Relaxed structures: P63/mmc Co(0001) on P42/mnm TaO2(100)

8 cells of Co(0001) on 3 of TaO2(100), with [11-20] along [010]; the film is strained by +0.3% and +0.2% in the plane and −0.3% along its normal. The learned potential PET-MAD placed the film on the substrate, for up to three pairs of terminations. DFT then relaxed up to 6 Å on each side of the interface, with the rest of the substrate held and the rest of the film rigid, and the same atoms of each slab alone.

The strained slab of P63/mmc Co(0001) alone (Co48), relaxed in r2SCAN+rVV10:
48
Lattice="0 4.948 0 -8.5602 0 0 0 0 23.04" pbc="T T F"
Co -8.554 0.222 6.57
Co -4.274 0.222 6.57
Co -6.413 1.459 6.57
Co -2.133 1.459 6.57
Co -8.554 2.696 6.57
Co -4.274 2.696 6.57
Co -6.413 3.933 6.57
Co -2.133 3.933 6.57
Co -5.685 0.222 8.489
Co -1.405 0.222 8.489
Co -7.825 1.459 8.489
Co -3.545 1.459 8.489
Co -5.685 2.696 8.489
Co -1.405 2.696 8.489
Co -7.825 3.933 8.489
Co -3.545 3.933 8.489
Co -4.284 0.221 10.551
Co -0.004 0.221 10.551
Co -6.424 1.458 10.551
Co -2.144 1.458 10.551
Co -4.284 2.695 10.551
Co -0.004 2.695 10.551
Co -6.424 3.932 10.551
Co -2.144 3.932 10.551
Co -5.701 0.221 12.518
Co -1.421 0.221 12.518
Co -7.841 1.458 12.518
Co -3.561 1.458 12.518
Co -5.701 2.695 12.518
Co -1.421 2.695 12.518
Co -7.841 3.932 12.518
Co -3.561 3.932 12.518
Co -8.554 0.221 14.514
Co -4.274 0.221 14.514
Co -6.414 1.458 14.514
Co -2.134 1.458 14.514
Co -8.554 2.695 14.514
Co -4.274 2.695 14.514
Co -6.414 3.932 14.514
Co -2.134 3.932 14.514
Co -5.701 0.221 16.509
Co -1.421 0.221 16.509
Co -7.841 1.458 16.509
Co -3.561 1.458 16.509
Co -5.701 2.695 16.509
Co -1.421 2.695 16.509
Co -7.841 3.932 16.509
Co -3.561 3.932 16.509
